Relaxed structures from a DFT study of Zr(NMe2)4 adsorbed on fluorinated monoclinic HfO2(-111), with 18.3 F per nm²

They can include metastable forms and reference structures, such as a clean host or a free molecule. Learned potentials proposed many of the starting structures, and made any amorphous part.

A slab (C8F48H24Hf36N4O48Zr), relaxed in r2SCAN+rVV10 with the first 48 atoms held:
169
Lattice="11.8704 0 0 -4.9449 11.0328 0 0 0 35" pbc="T T F"
F 9.338 1.95 5.002
F 3.736 5.632 5
F -1.868 9.308 5
F 0.893 5.012 5.549
F 6.496 1.331 5.55
F 7.156 8.689 5.55
F 2.478 2.905 5.79
F 8.741 6.584 5.793
F 3.136 10.257 5.793
F -0.059 2.375 5.91
F 6.208 6.051 5.912
F 0.603 9.726 5.913
F 7.902 3.656 6.112
F 2.297 7.333 6.113
F -3.308 11.009 6.113
F 10.588 0.273 6.436
F 4.982 3.952 6.436
F -0.624 7.63 6.437
O 4.238 0.622 6.831
Hf 9.644 2.478 6.787
O -1.368 4.301 6.831
Hf 4.039 6.155 6.787
O 4.898 7.978 6.832
Hf -1.566 9.832 6.787
Hf 6.326 0.195 7.047
Hf 0.721 3.875 7.045
Hf 6.986 7.552 7.046
Hf 3.796 2.488 7.232
Hf -1.809 6.166 7.234
Hf 4.457 9.844 7.234
F 8.348 0.873 7.5
F 2.743 4.551 7.499
F -2.862 8.229 7.502
Hf 0.484 0.349 7.714
Hf 6.749 4.027 7.713
Hf 1.143 7.705 7.713
F 1.806 2.053 7.871
O 5.873 2.157 7.941
F 8.072 5.729 7.873
O 0.267 5.835 7.941
F 2.467 9.407 7.875
O 6.533 9.512 7.942
O -0.677 2.062 8.205
O 5.588 5.74 8.205
O -0.017 9.419 8.206
O 8.494 3.226 8.455
O 2.889 6.904 8.455
O -2.716 10.583 8.455
O 3.808 2.915 9.152
O -1.788 6.602 9.164
O 4.457 10.288 9.194
O 6.584 0.133 9.485
O 1.026 3.868 9.473
O 7.251 7.586 9.485
O 0.222 0.257 9.814
O 6.465 3.958 9.796
O 0.876 7.608 9.821
Hf 5.546 1.951 10.051
Hf -0.103 5.639 10.084
Hf 6.117 9.363 10.125
O -1.365 4.08 10.209
O 4.843 7.792 10.244
O 4.214 0.407 10.279
Hf -0.287 2.301 10.289
Hf 5.982 6.004 10.289
Hf 0.366 9.668 10.339
Hf 8.53 3.472 10.515
Hf 2.922 7.152 10.501
Hf -2.666 10.833 10.496
O 9.675 1.687 10.589
O 4.036 5.358 10.578
O -1.579 9.037 10.578
Hf 2.758 3.777 10.688
Hf -2.87 7.467 10.688
Hf 8.344 0.15 10.795
O 1.771 1.835 11.025
O 8.016 5.551 10.959
O 7.289 1.92 11.114
O 2.38 9.192 11.069
O 1.639 5.547 11.343
O -3.979 9.29 11.349
O 4.433 2.803 11.573
O -1.177 6.505 11.615
O 5.106 10.256 11.71
O 6.09 6.434 12.325
O -0.23 2.517 12.389
O 9.097 3.921 12.538
O 0.385 9.998 12.498
O 3.292 7.322 12.583
O -2.315 11.008 12.629
F 6.407 3.946 12.765
O -3.2 7.338 12.838
O 2.451 3.575 12.886
F 0.788 7.406 12.936
O 2.993 10.929 12.952
Hf 1.528 1.738 13.127
Hf 7.796 5.439 13.083
F 0.12 0.067 13.212
Hf 2.144 9.076 13.152
F 5.865 1.559 13.295
F -0.054 4.972 13.402
Hf 4.558 3.321 13.458
F 6.214 8.752 13.491
Hf 2.036 5.611 13.598
Hf -1.176 6.966 13.574
Hf -3.583 9.312 13.552
Hf 4.973 10.728 13.726
Hf -1.407 3.326 13.936
O 4.081 5.21 13.881
Hf 4.939 7.038 13.961
O -1.577 8.86 13.995
O 9.456 1.606 14.144
Hf -0.736 10.639 14.199
F 3.48 1.737 14.332
F 3.976 9.004 14.292
F -2.398 5.589 14.434
F 0.449 2.258 14.729
F 6.675 5.948 14.683
Hf 7.415 1.736 14.766
F 8.117 3.621 14.812
F 2.471 7.201 14.792
F 0.978 9.417 14.835
F -2.914 10.853 14.866
F 5.728 3.158 15.113
F 1.815 4.64 15.227
F -0.1 6.718 15.176
F 7.96 8.419 15.218
F 5.641 0.736 15.388
F 5.881 10.521 15.418
F 3.093 10.945 15.462
F -1.243 3.792 15.783
F 4.963 7.243 15.863
H -0.74 8.217 16.606
N -0.794 10.331 16.552
H -2.352 8.909 16.831
H 2.311 0.328 16.91
H 9.42 1.066 16.945
H 3.747 1.356 16.949
N 7.392 1.764 16.957
C -1.289 9.04 17.058
C 3.361 0.363 17.206
H 7.087 3.853 17.231
H 2.857 6.982 17.182
H 1.135 7.343 17.159
Zr 1.362 10.663 17.248
H 9.231 2.792 17.283
C 8.793 1.803 17.447
H 5.631 2.875 17.401
H 4.482 8.885 17.353
C 6.701 2.897 17.601
N 2.378 8.986 17.595
C 2.072 7.57 17.663
C 3.73 9.293 18.035
H -1.168 8.987 18.148
H 3.886 10.377 18.09
H 3.401 0.246 18.291
H 8.813 1.6 18.524
H 6.86 2.857 18.68
H 1.996 7.246 18.712
H 3.912 8.898 19.044
H 4.84 1.793 19.092
N 0.941 10.984 19.24
C 5.194 1.084 19.836
H 1.799 9.184 19.934
C 1.312 10.076 20.319
H 4.323 0.746 20.415
H 5.849 1.625 20.532
H 0.422 9.766 20.884
H 1.989 10.565 21.033

A slab (C8F48H24Hf36N4O48Zr), relaxed in r2SCAN+rVV10 with the first 48 atoms held:
169
Lattice="11.8704 0 0 -4.9449 11.0328 0 0 0 35" pbc="T T F"
F 9.338 1.95 5.002
F 3.736 5.632 5
F -1.868 9.308 5
F 0.893 5.012 5.549
F 6.496 1.331 5.55
F 7.156 8.689 5.55
F 2.478 2.905 5.79
F 8.741 6.584 5.793
F 3.136 10.257 5.793
F -0.059 2.375 5.91
F 6.208 6.051 5.912
F 0.603 9.726 5.913
F 7.902 3.656 6.112
F 2.297 7.333 6.113
F -3.308 11.009 6.113
F 10.588 0.273 6.436
F 4.982 3.952 6.436
F -0.624 7.63 6.437
O 4.238 0.622 6.831
Hf 9.644 2.478 6.787
O -1.368 4.301 6.831
Hf 4.039 6.155 6.787
O 4.898 7.978 6.832
Hf -1.566 9.832 6.787
Hf 6.326 0.195 7.047
Hf 0.721 3.875 7.045
Hf 6.986 7.552 7.046
Hf 3.796 2.488 7.232
Hf -1.809 6.166 7.234
Hf 4.457 9.844 7.234
F 8.348 0.873 7.5
F 2.743 4.551 7.499
F -2.862 8.229 7.502
Hf 0.484 0.349 7.714
Hf 6.749 4.027 7.713
Hf 1.143 7.705 7.713
F 1.806 2.053 7.871
O 5.873 2.157 7.941
F 8.072 5.729 7.873
O 0.267 5.835 7.941
F 2.467 9.407 7.875
O 6.533 9.512 7.942
O -0.677 2.062 8.205
O 5.588 5.74 8.205
O -0.017 9.419 8.206
O 8.494 3.226 8.455
O 2.889 6.904 8.455
O -2.716 10.583 8.455
O 3.823 2.945 9.177
O -1.776 6.611 9.161
O 4.473 10.288 9.184
O 6.631 0.22 9.537
O 1 3.885 9.508
O 7.276 7.56 9.48
O 0.21 0.258 9.817
O 6.491 3.922 9.788
O 0.881 7.625 9.812
Hf -0.102 5.655 10.102
O 4.848 7.775 10.147
Hf 6.162 9.315 10.101
O 4.204 0.411 10.191
Hf 5.477 1.999 10.159
Hf -0.293 2.334 10.299
O -1.418 4.103 10.263
Hf 5.975 5.982 10.323
Hf 0.386 9.688 10.288
Hf 8.518 3.478 10.507
Hf 2.934 7.181 10.478
Hf -2.676 10.835 10.476
O 9.632 1.693 10.579
O 4.047 5.381 10.606
O -1.552 9.05 10.57
Hf -2.84 7.48 10.701
Hf 8.376 0.106 10.756
Hf 2.796 3.794 10.751
O 1.754 1.855 10.978
O 8.059 5.545 10.969
O 2.417 9.212 11.038
O 1.653 5.61 11.335
O -3.953 9.278 11.339
O 7.252 1.921 11.417
O -1.181 6.496 11.626
O 4.341 2.717 11.687
O 5.125 10.154 11.674
O -0.191 2.715 12.346
F 6.109 4.346 12.274
O 6.146 6.745 12.269
O 0.478 10.105 12.352
O 2.619 0.004 12.555
O 3.31 7.429 12.567
O 8.744 3.697 12.688
O 2.411 3.7 12.923
O -3.183 7.336 12.86
F 0.743 7.489 12.921
Hf 1.527 1.841 13.037
Hf 7.679 5.494 13.029
O 3.074 10.98 12.952
F 0.213 0.105 13.15
Hf 2.145 9.102 13.155
F 5.671 1.428 13.549
F -0.068 5.08 13.452
Hf 7.767 1.987 13.622
Hf 2.072 5.716 13.554
Hf -1.208 6.99 13.619
Hf -3.471 9.345 13.575
O 9.775 1.569 13.713
F 6.319 8.856 13.66
Hf 5.127 10.693 13.658
Hf 4.543 3.428 13.798
O 4.094 5.395 13.848
O -1.449 8.944 13.795
Hf 4.95 7.183 13.924
Hf -0.685 10.792 13.909
F 3.353 1.723 14.094
Hf -1.291 3.415 14.139
F -2.427 5.443 14.321
F 3.946 9.147 14.348
F 6.583 3.573 14.372
F 6.694 6.138 14.644
F 0.444 2.258 14.7
F 2.331 7.433 14.716
F 1.032 9.705 14.749
F -2.766 10.792 14.895
F 8.776 3.142 15.13
F 1.74 4.929 15.24
F -3.627 8.364 15.219
F -0.316 6.913 15.307
F 7.391 0.98 15.358
F 5.899 10.691 15.419
F 4.67 0.361 15.781
N 4.156 3.349 15.78
F 4.971 7.414 15.817
F -0.839 4.004 15.873
H 5.615 4.887 16.054
H 2.637 1.9 16.16
C 4.822 4.373 16.586
C 3.208 2.675 16.659
H 4.099 5.125 16.923
H 2.502 3.407 17.065
H 3.087 7.69 17.097
Zr 6.345 0.117 17.235
H -1.917 10.619 17.214
H 8.648 2.016 17.281
H 1.404 8.186 17.288
H 3.737 2.209 17.501
H 5.277 3.904 17.466
H 4.89 9.309 17.468
N 2.824 9.734 17.56
C 2.419 8.338 17.669
H 7.952 3.495 17.936
H 4.493 10.967 17.927
C 4.183 9.926 18.033
C 8.113 2.427 18.138
H -1.844 9.158 18.21
C -1.576 10.224 18.167
N -0.151 10.411 18.341
N 6.854 1.733 18.363
H 2.443 8.006 18.717
H 8.771 2.347 19.014
H -2.14 10.73 18.964
H 4.272 9.652 19.096
H 6.017 3.318 19.483
C 6.19 2.235 19.551
C 0.272 9.893 19.636
H 5.227 1.744 19.689
H 0.044 8.823 19.734
H 1.349 10.024 19.784
H 6.801 2.065 20.449
H -0.24 10.419 20.453

The free adsorbate (C8H24N4Zr), relaxed in r2SCAN+rVV10:
37
C8H24N4Zr
Zr 0.011 -0.031 -0.04
C -2.382 0.659 -2.091
N -1.754 -0.155 -1.08
C -2.602 -1.243 -0.637
H -2.631 0.073 -2.988
H -3.321 1.107 -1.73
H -1.715 1.469 -2.39
H -2.843 -1.939 -1.454
H -3.555 -0.882 -0.218
H -2.107 -1.828 0.15
C 0.827 2.989 0.003
N 0.955 1.7 -0.639
C 1.938 1.72 -1.701
H 0.504 3.765 -0.707
H 0.091 2.948 0.81
H 1.78 3.326 0.441
H 2.035 0.731 -2.157
H 2.933 2.018 -1.334
H 1.662 2.428 -2.496
C -1.542 0.888 2.418
N -0.423 0.083 1.978
C 0.216 -0.598 3.079
H -2.037 1.365 1.565
H -1.228 1.687 3.108
H -2.301 0.286 2.942
H 1.049 -1.21 2.725
H 0.612 0.11 3.823
H -0.482 -1.265 3.61
C 1.011 -2.875 -1.202
N 1.194 -1.66 -0.449
C 2.526 -1.54 0.106
H -0.002 -2.922 -1.606
H 1.713 -2.942 -2.047
H 1.17 -3.769 -0.58
H 2.639 -0.59 0.648
H 2.756 -2.347 0.818
H 3.303 -1.555 -0.674
